Relaxed structures from a DFT study of GaMe3 adsorbed on fluorinated rutile TiO2(110), with 5.2 terminal F and 5.2 bridging F per nm²

They can include metastable forms and reference structures, such as a clean host or a free molecule. Learned potentials proposed many of the starting structures, and made any amorphous part.

A slab (C3F12GaH21O72Ti36), relaxed in r2SCAN+rVV10 with the first 54 atoms held:
145
Lattice="10.9719 0 0 3.3121 10.4601 0 0 0 32" pbc="T T F"
H 0.694 0.504 5
H 3.074 2.247 5
H 5.455 3.991 5
H 7.835 5.734 5
H 10.216 7.477 5
H 12.597 9.221 5
H 6.2 1.511 5.433
O 2.484 1.582 5.391
O 4.865 3.325 5.391
H 8.581 3.255 5.433
H 10.962 4.998 5.433
O 7.245 5.068 5.391
H 2.371 6.741 5.433
O 9.626 6.812 5.391
H 4.751 8.485 5.433
O 12.007 8.555 5.391
H 7.132 10.228 5.433
O 3.415 10.299 5.391
O 6.676 0.872 6.001
O 9.057 2.615 6.001
O 11.438 4.358 6.001
O 2.846 6.102 6.001
O 5.227 7.845 6.001
O 7.608 9.588 6.001
Ti 0 0 7.27
Ti 5.486 0 7.27
O 9.032 0.152 7.27
O 4.321 1.591 7.27
Ti 2.381 1.743 7.27
Ti 7.867 1.743 7.27
O 11.413 1.895 7.27
O 6.701 3.335 7.27
Ti 4.761 3.487 7.27
Ti 10.247 3.487 7.27
O 2.821 3.639 7.27
O 9.082 5.078 7.27
Ti 1.656 5.23 7.27
Ti 7.142 5.23 7.27
O 5.202 5.382 7.27
O 11.463 6.821 7.27
Ti 4.037 6.973 7.27
Ti 9.523 6.973 7.27
O 7.583 7.125 7.27
O 2.871 8.565 7.27
Ti 6.417 8.717 7.27
Ti 11.903 8.717 7.27
O 9.963 8.869 7.27
O 5.252 10.308 7.27
O 6.676 0.872 8.538
O 9.057 2.615 8.538
O 11.438 4.358 8.538
O 2.846 6.102 8.538
O 5.227 7.845 8.538
O 7.608 9.588 8.538
O 2.404 1.734 9.289
O 4.779 3.474 9.29
O 7.165 5.221 9.289
O 9.545 6.963 9.288
O 11.927 8.708 9.288
O 3.336 10.452 9.287
O 8.621 0.723 10.532
Ti 6.687 0.855 10.487
O 4.759 1 10.546
O 11.002 2.465 10.532
Ti 3.58 2.6 10.536
Ti 9.062 2.605 10.489
O 7.141 2.743 10.545
O 2.41 4.208 10.533
Ti 11.449 4.34 10.489
O 9.522 4.486 10.546
O 4.79 5.952 10.531
Ti 2.852 6.093 10.487
O 11.902 6.229 10.546
O 7.171 7.696 10.532
Ti 5.238 7.828 10.489
O 3.312 7.973 10.546
O 9.552 9.44 10.532
Ti 7.613 9.579 10.489
O 5.692 9.717 10.545
Ti 1.167 0.832 10.556
Ti 5.954 4.338 10.603
Ti 8.325 6.074 10.56
Ti 10.698 7.812 10.581
Ti 13.071 9.549 10.579
O 2.398 1.735 11.836
O 4.778 3.478 11.824
O 7.158 5.221 11.826
O 9.539 6.966 11.825
O 11.92 8.708 11.826
O 3.332 10.453 11.824
O 6.697 0.856 12.52
O 9.077 2.599 12.522
O 11.457 4.34 12.522
O 2.869 6.086 12.52
O 5.25 7.828 12.522
O 7.628 9.569 12.522
Ti 7.927 1.672 13.708
Ti 10.31 3.411 13.714
Ti 1.718 5.157 13.705
Ti 4.098 6.901 13.709
Ti 6.483 8.638 13.713
Ti 8.865 10.38 13.707
O 9.031 0.164 13.784
O 4.356 1.552 13.796
Ti 2.443 1.677 13.796
O 11.412 1.907 13.783
O 6.739 3.295 13.802
O 2.823 3.651 13.779
O 9.119 5.037 13.805
O 5.203 5.394 13.786
O 11.503 6.782 13.801
O 7.583 7.136 13.787
O 2.909 8.525 13.799
O 9.966 8.882 13.784
O 5.292 10.27 13.799
Ti 4.815 3.427 13.901
Ti 7.197 5.167 13.915
Ti 9.582 6.906 13.902
Ti 11.961 8.656 13.912
Ti 3.367 10.4 13.888
F 6.693 0.857 15.021
F 9.076 2.597 15.024
F 11.461 4.346 15.022
F 2.867 6.083 15.021
F 5.245 7.831 15.023
F 7.632 9.574 15.022
F 2.377 1.762 15.644
F 10.967 0.005 15.652
F 4.762 3.498 15.659
F 7.14 5.241 15.669
F 9.524 6.991 15.657
F 11.905 8.73 15.667
H 10.524 1.887 17.262
H 5.019 9.497 17.252
H 11.338 3.458 17.487
H 6.749 9.846 17.498
Ga 2.032 1.519 17.756
C 11.266 2.432 17.846
C 5.739 10.059 17.848
H 3.412 3.687 18.012
H 4.489 2.251 18.055
C 3.55 2.68 18.399
H 10.938 2.46 18.888
H 5.664 9.727 18.886
H 3.495 2.672 19.488

A slab (C3F12GaH21O72Ti36), relaxed in r2SCAN+rVV10 with the first 54 atoms held:
145
Lattice="10.9719 0 0 3.3121 10.4601 0 0 0 32" pbc="T T F"
H 0.694 0.504 5
H 3.074 2.247 5
H 5.455 3.991 5
H 7.835 5.734 5
H 10.216 7.477 5
H 12.597 9.221 5
H 6.2 1.511 5.433
O 2.484 1.582 5.391
O 4.865 3.325 5.391
H 8.581 3.255 5.433
H 10.962 4.998 5.433
O 7.245 5.068 5.391
H 2.371 6.741 5.433
O 9.626 6.812 5.391
H 4.751 8.485 5.433
O 12.007 8.555 5.391
H 7.132 10.228 5.433
O 3.415 10.299 5.391
O 6.676 0.872 6.001
O 9.057 2.615 6.001
O 11.438 4.358 6.001
O 2.846 6.102 6.001
O 5.227 7.845 6.001
O 7.608 9.588 6.001
Ti 0 0 7.27
Ti 5.486 0 7.27
O 9.032 0.152 7.27
O 4.321 1.591 7.27
Ti 2.381 1.743 7.27
Ti 7.867 1.743 7.27
O 11.413 1.895 7.27
O 6.701 3.335 7.27
Ti 4.761 3.487 7.27
Ti 10.247 3.487 7.27
O 2.821 3.639 7.27
O 9.082 5.078 7.27
Ti 1.656 5.23 7.27
Ti 7.142 5.23 7.27
O 5.202 5.382 7.27
O 11.463 6.821 7.27
Ti 4.037 6.973 7.27
Ti 9.523 6.973 7.27
O 7.583 7.125 7.27
O 2.871 8.565 7.27
Ti 6.417 8.717 7.27
Ti 11.903 8.717 7.27
O 9.963 8.869 7.27
O 5.252 10.308 7.27
O 6.676 0.872 8.538
O 9.057 2.615 8.538
O 11.438 4.358 8.538
O 2.846 6.102 8.538
O 5.227 7.845 8.538
O 7.608 9.588 8.538
O 2.405 1.735 9.287
O 4.781 3.475 9.289
O 7.159 5.216 9.288
O 9.543 6.962 9.289
O 11.925 8.706 9.287
O 3.333 10.449 9.289
O 8.621 0.724 10.532
Ti 6.692 0.866 10.489
O 4.761 1.001 10.546
O 11.002 2.467 10.531
Ti 3.576 2.595 10.537
Ti 9.077 2.605 10.487
O 7.14 2.744 10.545
O 2.412 4.21 10.532
Ti 11.454 4.353 10.488
O 9.522 4.487 10.544
O 4.791 5.952 10.532
Ti 2.867 6.09 10.489
O 11.903 6.23 10.545
O 7.172 7.697 10.532
Ti 5.242 7.84 10.487
O 3.312 7.973 10.545
O 9.552 9.44 10.532
Ti 7.627 9.578 10.488
O 5.693 9.717 10.544
Ti 1.194 0.853 10.594
Ti 5.99 4.363 10.552
Ti 8.365 6.104 10.586
Ti 10.735 7.838 10.574
Ti 13.108 9.576 10.565
O 2.396 1.739 11.822
O 4.773 3.484 11.834
O 7.154 5.224 11.821
O 9.537 6.968 11.825
O 11.918 8.711 11.823
O 3.326 10.456 11.825
O 6.695 0.857 12.521
O 9.076 2.602 12.519
O 11.456 4.347 12.522
O 2.862 6.089 12.521
O 5.245 7.831 12.519
O 7.626 9.574 12.521
Ti 5.457 0.049 13.71
Ti 7.839 1.792 13.708
Ti 10.22 3.534 13.706
Ti 12.596 5.284 13.714
Ti 4.008 7.025 13.705
Ti 6.389 8.765 13.707
O 9.031 0.169 13.808
O 4.357 1.554 13.771
O 11.409 1.911 13.805
O 6.737 3.297 13.768
Ti 4.739 3.529 13.793
O 2.82 3.654 13.807
O 9.118 5.042 13.776
O 5.199 5.395 13.801
O 11.496 6.785 13.78
O 7.58 7.139 13.808
O 2.908 8.531 13.778
O 9.959 8.883 13.809
O 5.285 10.268 13.772
Ti 10.951 0.036 13.914
Ti 2.36 1.78 13.882
Ti 7.125 5.266 13.898
Ti 9.501 7.012 13.915
Ti 11.881 8.758 13.9
F 6.69 0.868 15.022
F 9.068 2.611 15.022
F 11.45 4.349 15.022
F 2.863 6.098 15.02
F 5.24 7.834 15.02
F 7.616 9.584 15.023
F 2.422 1.679 15.644
F 4.814 3.439 15.64
F 7.186 5.174 15.654
F 9.564 6.925 15.667
F 11.947 8.671 15.655
F 3.358 10.419 15.667
H 2.07 3.734 17.029
H 4.129 0.713 17.183
H 5.846 1.033 17.543
Ga 4.454 3.184 17.745
H 2.849 5.196 17.678
C 4.818 1.254 17.832
C 2.731 4.12 17.806
H 5.915 5.292 18.013
H 6.937 3.815 18.076
C 6.011 4.282 18.406
H 2.26 3.937 18.775
H 4.672 0.91 18.859
H 5.939 4.282 19.495

A slab (C3F12GaH21O72Ti36), relaxed in r2SCAN+rVV10 with the first 54 atoms held:
145
Lattice="10.9719 0 0 3.3121 10.4601 0 0 0 32" pbc="T T F"
H 0.694 0.504 5
H 3.074 2.247 5
H 5.455 3.991 5
H 7.835 5.734 5
H 10.216 7.477 5
H 12.597 9.221 5
H 6.2 1.511 5.433
O 2.484 1.582 5.391
O 4.865 3.325 5.391
H 8.581 3.255 5.433
H 10.962 4.998 5.433
O 7.245 5.068 5.391
H 2.371 6.741 5.433
O 9.626 6.812 5.391
H 4.751 8.485 5.433
O 12.007 8.555 5.391
H 7.132 10.228 5.433
O 3.415 10.299 5.391
O 6.676 0.872 6.001
O 9.057 2.615 6.001
O 11.438 4.358 6.001
O 2.846 6.102 6.001
O 5.227 7.845 6.001
O 7.608 9.588 6.001
Ti 0 0 7.27
Ti 5.486 0 7.27
O 9.032 0.152 7.27
O 4.321 1.591 7.27
Ti 2.381 1.743 7.27
Ti 7.867 1.743 7.27
O 11.413 1.895 7.27
O 6.701 3.335 7.27
Ti 4.761 3.487 7.27
Ti 10.247 3.487 7.27
O 2.821 3.639 7.27
O 9.082 5.078 7.27
Ti 1.656 5.23 7.27
Ti 7.142 5.23 7.27
O 5.202 5.382 7.27
O 11.463 6.821 7.27
Ti 4.037 6.973 7.27
Ti 9.523 6.973 7.27
O 7.583 7.125 7.27
O 2.871 8.565 7.27
Ti 6.417 8.717 7.27
Ti 11.903 8.717 7.27
O 9.963 8.869 7.27
O 5.252 10.308 7.27
O 6.676 0.872 8.538
O 9.057 2.615 8.538
O 11.438 4.358 8.538
O 2.846 6.102 8.538
O 5.227 7.845 8.538
O 7.608 9.588 8.538
O 2.405 1.735 9.288
O 4.779 3.474 9.289
O 7.165 5.221 9.288
O 9.544 6.963 9.287
O 11.927 8.709 9.288
O 3.337 10.452 9.286
O 8.62 0.723 10.532
Ti 6.686 0.853 10.488
O 4.76 1 10.546
O 11.003 2.466 10.533
Ti 3.571 2.592 10.532
Ti 9.061 2.603 10.487
O 7.14 2.743 10.545
O 2.41 4.209 10.532
Ti 11.448 4.34 10.489
O 9.522 4.486 10.546
O 4.79 5.952 10.531
Ti 2.851 6.091 10.489
O 11.902 6.229 10.545
O 7.171 7.697 10.533
Ti 5.237 7.827 10.487
O 3.312 7.973 10.546
O 9.552 9.44 10.531
Ti 7.612 9.578 10.489
O 5.692 9.718 10.546
Ti 1.157 0.825 10.561
Ti 5.948 4.332 10.601
Ti 8.319 6.069 10.561
Ti 10.692 7.807 10.581
Ti 13.065 9.544 10.58
O 2.401 1.737 11.835
O 4.778 3.479 11.825
O 7.157 5.221 11.825
O 9.539 6.966 11.826
O 11.918 8.708 11.828
O 3.33 10.454 11.824
O 6.696 0.853 12.523
O 9.075 2.597 12.52
O 11.46 4.343 12.522
O 2.866 6.086 12.523
O 5.246 7.828 12.52
O 7.631 9.572 12.522
Ti 7.926 1.672 13.709
Ti 10.309 3.412 13.705
Ti 1.718 5.157 13.714
Ti 4.098 6.901 13.709
Ti 6.483 8.637 13.705
Ti 8.864 10.381 13.715
O 9.032 0.164 13.786
O 4.357 1.552 13.801
Ti 2.438 1.673 13.797
O 11.412 1.907 13.777
O 6.74 3.295 13.8
O 2.824 3.653 13.784
O 9.118 5.037 13.8
O 5.203 5.396 13.784
O 11.502 6.782 13.805
O 7.582 7.135 13.783
O 2.909 8.526 13.802
O 9.965 8.881 13.788
O 5.291 10.271 13.794
Ti 4.812 3.425 13.891
Ti 7.195 5.166 13.912
Ti 9.58 6.905 13.902
Ti 11.959 8.654 13.915
Ti 3.363 10.399 13.9
F 6.695 0.859 15.024
F 9.08 2.598 15.022
F 11.454 4.34 15.021
F 2.868 6.087 15.024
F 5.247 7.834 15.021
F 7.624 9.569 15.021
F 2.373 1.764 15.643
F 10.975 0.016 15.657
F 4.771 3.506 15.654
F 7.141 5.242 15.666
F 9.518 6.987 15.657
F 11.905 8.731 15.669
H 5.17 1.591 17.255
H 3.088 4.495 17.253
H 4.321 0.043 17.496
H 1.349 4.189 17.499
C 4.419 1.07 17.849
Ga 2.704 2.02 17.761
C 2.354 3.951 17.848
H 11.196 1.355 18.035
H 4.578 10.353 18.04
C 1.147 0.911 18.402
H 4.757 1.039 18.887
H 2.437 4.278 18.887
H 1.185 0.943 19.492

A slab (C3F12GaH21O72Ti36), relaxed in r2SCAN+rVV10 with the first 54 atoms held:
145
Lattice="10.9719 0 0 3.3121 10.4601 0 0 0 32" pbc="T T F"
H 0.694 0.504 5
H 3.074 2.247 5
H 5.455 3.991 5
H 7.835 5.734 5
H 10.216 7.477 5
H 12.597 9.221 5
H 6.2 1.511 5.433
O 2.484 1.582 5.391
O 4.865 3.325 5.391
H 8.581 3.255 5.433
H 10.962 4.998 5.433
O 7.245 5.068 5.391
H 2.371 6.741 5.433
O 9.626 6.812 5.391
H 4.751 8.485 5.433
O 12.007 8.555 5.391
H 7.132 10.228 5.433
O 3.415 10.299 5.391
O 6.676 0.872 6.001
O 9.057 2.615 6.001
O 11.438 4.358 6.001
O 2.846 6.102 6.001
O 5.227 7.845 6.001
O 7.608 9.588 6.001
Ti 0 0 7.27
Ti 5.486 0 7.27
O 9.032 0.152 7.27
O 4.321 1.591 7.27
Ti 2.381 1.743 7.27
Ti 7.867 1.743 7.27
O 11.413 1.895 7.27
O 6.701 3.335 7.27
Ti 4.761 3.487 7.27
Ti 10.247 3.487 7.27
O 2.821 3.639 7.27
O 9.082 5.078 7.27
Ti 1.656 5.23 7.27
Ti 7.142 5.23 7.27
O 5.202 5.382 7.27
O 11.463 6.821 7.27
Ti 4.037 6.973 7.27
Ti 9.523 6.973 7.27
O 7.583 7.125 7.27
O 2.871 8.565 7.27
Ti 6.417 8.717 7.27
Ti 11.903 8.717 7.27
O 9.963 8.869 7.27
O 5.252 10.308 7.27
O 6.676 0.872 8.538
O 9.057 2.615 8.538
O 11.438 4.358 8.538
O 2.846 6.102 8.538
O 5.227 7.845 8.538
O 7.608 9.588 8.538
O 2.406 1.735 9.286
O 4.785 3.478 9.288
O 7.16 5.217 9.289
O 9.546 6.965 9.288
O 11.925 8.706 9.287
O 3.336 10.452 9.288
O 8.62 0.723 10.531
Ti 6.681 0.861 10.489
O 4.761 1.001 10.546
O 11.001 2.466 10.532
Ti 9.067 2.596 10.489
O 7.141 2.743 10.546
O 2.412 4.209 10.533
Ti 5.952 4.337 10.532
Ti 11.442 4.346 10.487
O 9.521 4.486 10.545
O 4.791 5.952 10.532
Ti 2.857 6.083 10.489
O 11.903 6.229 10.546
O 7.171 7.695 10.531
Ti 5.231 7.835 10.489
O 3.311 7.973 10.545
O 9.552 9.44 10.533
Ti 7.617 9.57 10.487
O 5.692 9.716 10.546
Ti 1.162 0.828 10.58
Ti 3.539 2.569 10.561
Ti 8.329 6.076 10.601
Ti 10.701 7.813 10.56
Ti 13.074 9.551 10.581
O 2.399 1.737 11.823
O 4.781 3.48 11.835
O 7.159 5.222 11.825
O 9.537 6.964 11.825
O 11.92 8.709 11.825
O 3.327 10.451 11.828
O 6.7 0.855 12.522
O 9.077 2.596 12.523
O 11.456 4.34 12.52
O 2.869 6.086 12.522
O 5.247 7.829 12.523
O 7.627 9.571 12.52
Ti 7.932 1.664 13.715
Ti 10.307 3.415 13.708
Ti 1.718 5.155 13.705
Ti 4.099 6.9 13.713
Ti 6.478 8.644 13.709
Ti 8.863 10.381 13.705
O 9.034 0.164 13.787
O 4.36 1.554 13.794
O 11.413 1.907 13.785
O 6.738 3.295 13.801
Ti 4.818 3.416 13.796
O 2.822 3.651 13.777
O 9.121 5.038 13.8
O 5.204 5.396 13.783
O 11.499 6.78 13.8
O 7.584 7.139 13.784
O 2.911 8.525 13.805
O 9.963 8.878 13.782
O 5.29 10.269 13.802
Ti 2.431 1.682 13.899
Ti 7.193 5.168 13.891
Ti 9.576 6.909 13.912
Ti 11.96 8.648 13.902
Ti 3.367 10.398 13.915
F 6.693 0.852 15.021
F 9.076 2.602 15.024
F 11.461 4.341 15.021
F 2.862 6.083 15.021
F 5.249 7.83 15.024
F 7.628 9.577 15.021
F 4.756 3.506 15.643
F 10.974 0.014 15.668
F 2.383 1.759 15.657
F 7.151 5.25 15.654
F 9.522 6.985 15.666
F 11.899 8.73 15.657
H 7.558 3.331 17.249
H 5.468 6.229 17.258
H 6.712 1.78 17.488
H 3.729 5.917 17.506
C 6.808 2.807 17.843
Ga 5.091 3.752 17.76
C 4.735 5.682 17.853
H 3.658 1.623 18.039
H 2.61 3.082 18.032
C 3.535 2.642 18.401
H 7.148 2.774 18.881
H 4.819 6.007 18.893
H 3.572 2.675 19.491

A slab (C3F12GaH21O72Ti36), relaxed in r2SCAN+rVV10 with the first 54 atoms held:
145
Lattice="10.9719 0 0 3.3121 10.4601 0 0 0 32" pbc="T T F"
H 0.694 0.504 5
H 3.074 2.247 5
H 5.455 3.991 5
H 7.835 5.734 5
H 10.216 7.477 5
H 12.597 9.221 5
H 6.2 1.511 5.433
O 2.484 1.582 5.391
O 4.865 3.325 5.391
H 8.581 3.255 5.433
H 10.962 4.998 5.433
O 7.245 5.068 5.391
H 2.371 6.741 5.433
O 9.626 6.812 5.391
H 4.751 8.485 5.433
O 12.007 8.555 5.391
H 7.132 10.228 5.433
O 3.415 10.299 5.391
O 6.676 0.872 6.001
O 9.057 2.615 6.001
O 11.438 4.358 6.001
O 2.846 6.102 6.001
O 5.227 7.845 6.001
O 7.608 9.588 6.001
Ti 0 0 7.27
Ti 5.486 0 7.27
O 9.032 0.152 7.27
O 4.321 1.591 7.27
Ti 2.381 1.743 7.27
Ti 7.867 1.743 7.27
O 11.413 1.895 7.27
O 6.701 3.335 7.27
Ti 4.761 3.487 7.27
Ti 10.247 3.487 7.27
O 2.821 3.639 7.27
O 9.082 5.078 7.27
Ti 1.656 5.23 7.27
Ti 7.142 5.23 7.27
O 5.202 5.382 7.27
O 11.463 6.821 7.27
Ti 4.037 6.973 7.27
Ti 9.523 6.973 7.27
O 7.583 7.125 7.27
O 2.871 8.565 7.27
Ti 6.417 8.717 7.27
Ti 11.903 8.717 7.27
O 9.963 8.869 7.27
O 5.252 10.308 7.27
O 6.676 0.872 8.538
O 9.057 2.615 8.538
O 11.438 4.358 8.538
O 2.846 6.102 8.538
O 5.227 7.845 8.538
O 7.608 9.588 8.538
O 2.4 1.733 9.284
O 4.78 3.476 9.283
O 7.162 5.22 9.283
O 9.542 6.963 9.281
O 11.923 8.707 9.283
O 3.332 10.45 9.284
O 8.623 0.727 10.533
Ti 6.698 0.87 10.491
O 4.764 1.003 10.544
O 11.004 2.471 10.534
Ti 9.08 2.611 10.493
O 7.145 2.747 10.543
O 2.413 4.214 10.533
Ti 11.459 4.356 10.493
O 9.525 4.489 10.542
O 4.794 5.958 10.533
Ti 2.869 6.098 10.493
O 11.906 6.233 10.542
O 7.175 7.702 10.534
Ti 5.248 7.843 10.491
O 3.315 7.977 10.543
O 9.554 9.444 10.534
Ti 7.63 9.585 10.492
O 5.696 9.72 10.543
Ti 1.258 0.9 10.576
Ti 3.638 2.643 10.568
Ti 6.019 4.387 10.578
Ti 8.398 6.129 10.564
Ti 10.783 7.875 10.572
Ti 13.162 9.618 10.572
O 2.399 1.738 11.826
O 4.778 3.484 11.823
O 7.159 5.228 11.822
O 9.541 6.969 11.821
O 11.919 8.715 11.823
O 3.33 10.457 11.825
O 6.692 0.869 12.522
O 9.073 2.607 12.522
O 11.454 4.353 12.521
O 2.863 6.095 12.52
O 5.243 7.845 12.521
O 7.622 9.586 12.529
Ti 5.462 0.061 13.705
Ti 7.84 1.804 13.713
Ti 10.217 3.548 13.709
Ti 12.596 5.29 13.711
Ti 4.006 7.028 13.709
Ti 6.384 8.772 13.709
O 9.029 0.173 13.801
O 4.359 1.562 13.791
O 11.411 1.917 13.802
O 6.737 3.303 13.784
O 2.816 3.659 13.8
O 9.114 5.043 13.77
O 5.201 5.407 13.793
O 11.502 6.792 13.772
O 7.58 7.149 13.799
O 2.906 8.533 13.783
O 9.959 8.891 13.8
O 5.289 10.275 13.789
Ti 10.951 0.049 13.902
Ti 2.358 1.794 13.901
Ti 4.738 3.537 13.897
Ti 7.12 5.279 13.902
Ti 9.501 7.024 13.88
Ti 11.885 8.766 13.902
F 6.698 0.863 15.02
F 9.072 2.613 15.022
F 11.449 4.359 15.02
F 2.862 6.098 15.02
F 5.243 7.833 15.017
F 7.633 9.578 15.041
F 9.569 6.918 15.636
F 2.418 1.705 15.659
F 4.79 3.49 15.654
F 7.18 5.207 15.658
F 11.929 8.682 15.659
F 3.338 10.432 15.658
H 4.608 1.509 17.059
H 5.325 9.786 17.125
H 5.649 8.106 17.619
H 6.201 0.98 17.665
C 5.126 0.941 17.832
C 5.845 9.154 17.847
H 10.01 8.33 17.86
Ga 7.752 9.563 17.931
H 8.687 7.17 18.16
C 9.07 8.164 18.385
H 4.911 1.423 18.79
H 5.406 9.365 18.828
H 9.253 8.246 19.46

A slab (C3F12GaH21O72Ti36), relaxed in r2SCAN+rVV10 with the first 54 atoms held:
145
Lattice="10.9719 0 0 3.3121 10.4601 0 0 0 32" pbc="T T F"
H 0.694 0.504 5
H 3.074 2.247 5
H 5.455 3.991 5
H 7.835 5.734 5
H 10.216 7.477 5
H 12.597 9.221 5
H 6.2 1.511 5.433
O 2.484 1.582 5.391
O 4.865 3.325 5.391
H 8.581 3.255 5.433
H 10.962 4.998 5.433
O 7.245 5.068 5.391
H 2.371 6.741 5.433
O 9.626 6.812 5.391
H 4.751 8.485 5.433
O 12.007 8.555 5.391
H 7.132 10.228 5.433
O 3.415 10.299 5.391
O 6.676 0.872 6.001
O 9.057 2.615 6.001
O 11.438 4.358 6.001
O 2.846 6.102 6.001
O 5.227 7.845 6.001
O 7.608 9.588 6.001
Ti 0 0 7.27
Ti 5.486 0 7.27
O 9.032 0.152 7.27
O 4.321 1.591 7.27
Ti 2.381 1.743 7.27
Ti 7.867 1.743 7.27
O 11.413 1.895 7.27
O 6.701 3.335 7.27
Ti 4.761 3.487 7.27
Ti 10.247 3.487 7.27
O 2.821 3.639 7.27
O 9.082 5.078 7.27
Ti 1.656 5.23 7.27
Ti 7.142 5.23 7.27
O 5.202 5.382 7.27
O 11.463 6.821 7.27
Ti 4.037 6.973 7.27
Ti 9.523 6.973 7.27
O 7.583 7.125 7.27
O 2.871 8.565 7.27
Ti 6.417 8.717 7.27
Ti 11.903 8.717 7.27
O 9.963 8.869 7.27
O 5.252 10.308 7.27
O 6.676 0.872 8.538
O 9.057 2.615 8.538
O 11.438 4.358 8.538
O 2.846 6.102 8.538
O 5.227 7.845 8.538
O 7.608 9.588 8.538
O 2.392 1.74 9.304
O 4.777 3.487 9.304
O 7.158 5.227 9.307
O 9.536 6.972 9.315
O 11.917 8.716 9.315
O 3.328 10.457 9.307
Ti 3.586 2.614 10.45
Ti 1.131 0.809 10.535
Ti 6.683 0.877 10.469
O 4.751 1.016 10.525
O 11.008 2.467 10.55
Ti 9.073 2.606 10.479
O 7.135 2.757 10.541
O 2.414 4.206 10.549
Ti 6.047 4.409 10.536
Ti 11.447 4.356 10.48
O 9.516 4.496 10.55
O 4.79 5.948 10.549
Ti 2.854 6.099 10.48
O 11.898 6.239 10.547
Ti 5.239 7.833 10.479
Ti 10.724 7.848 10.529
Ti 7.611 9.589 10.469
O 5.683 9.728 10.541
O 8.616 0.727 10.555
O 7.172 7.703 10.556
O 3.307 7.984 10.55
O 9.548 9.448 10.559
Ti 8.385 6.124 10.658
Ti 13.073 9.557 10.658
O 0.017 0.004 11.847
O 7.148 5.225 11.848
O 2.434 1.73 11.859
O 4.772 3.444 11.861
O 9.538 6.972 11.854
O 11.915 8.713 11.854
O 6.651 0.908 12.527
O 9.06 2.626 12.53
O 11.436 4.364 12.524
O 2.856 6.114 12.525
O 5.228 7.853 12.53
O 7.593 9.633 12.526
Ti 2.306 1.758 13.678
Ti 7.884 1.758 13.727
Ti 10.235 3.526 13.719
Ti 4.783 3.571 13.681
Ti 1.666 5.231 13.719
Ti 4.016 7.006 13.722
Ti 6.411 8.715 13.726
Ti 8.852 10.4 13.667
O 9.013 0.192 13.811
O 11.407 1.934 13.828
O 2.812 3.663 13.793
O 9.099 5.058 13.836
O 5.181 5.409 13.832
O 11.489 6.801 13.826
O 7.565 7.166 13.812
O 2.899 8.553 13.839
O 9.949 8.902 13.802
O 5.271 10.302 13.845
O 6.712 3.324 13.851
Ti 9.536 6.965 13.944
Ti 11.92 8.711 13.944
Ti 10.965 0.011 13.979
Ti 7.147 5.25 13.981
O 4.353 1.564 14.112
F 9.064 2.621 15.049
F 11.448 4.365 15.04
F 2.853 6.101 15.045
F 5.234 7.852 15.049
F 6.688 0.862 15.055
F 7.625 9.586 15.055
F 10.963 0.034 15.737
F 2.406 1.791 15.737
F 4.7 3.49 15.747
F 7.136 5.256 15.738
F 9.519 7.006 15.704
F 11.882 8.747 15.704
Ga 4.23 1.725 16.086
H 2.43 4.225 17.023
H 5.557 0.02 17.345
H 11.469 2.622 17.361
C 4.879 0.819 17.637
H 10.986 4.267 17.768
C 2.133 3.89 18.018
C 11.649 3.448 18.05
H 4.03 0.402 18.177
H 5.405 1.535 18.267
H 2.801 3.073 18.314
H 2.32 4.716 18.706
H 11.359 3.116 19.049
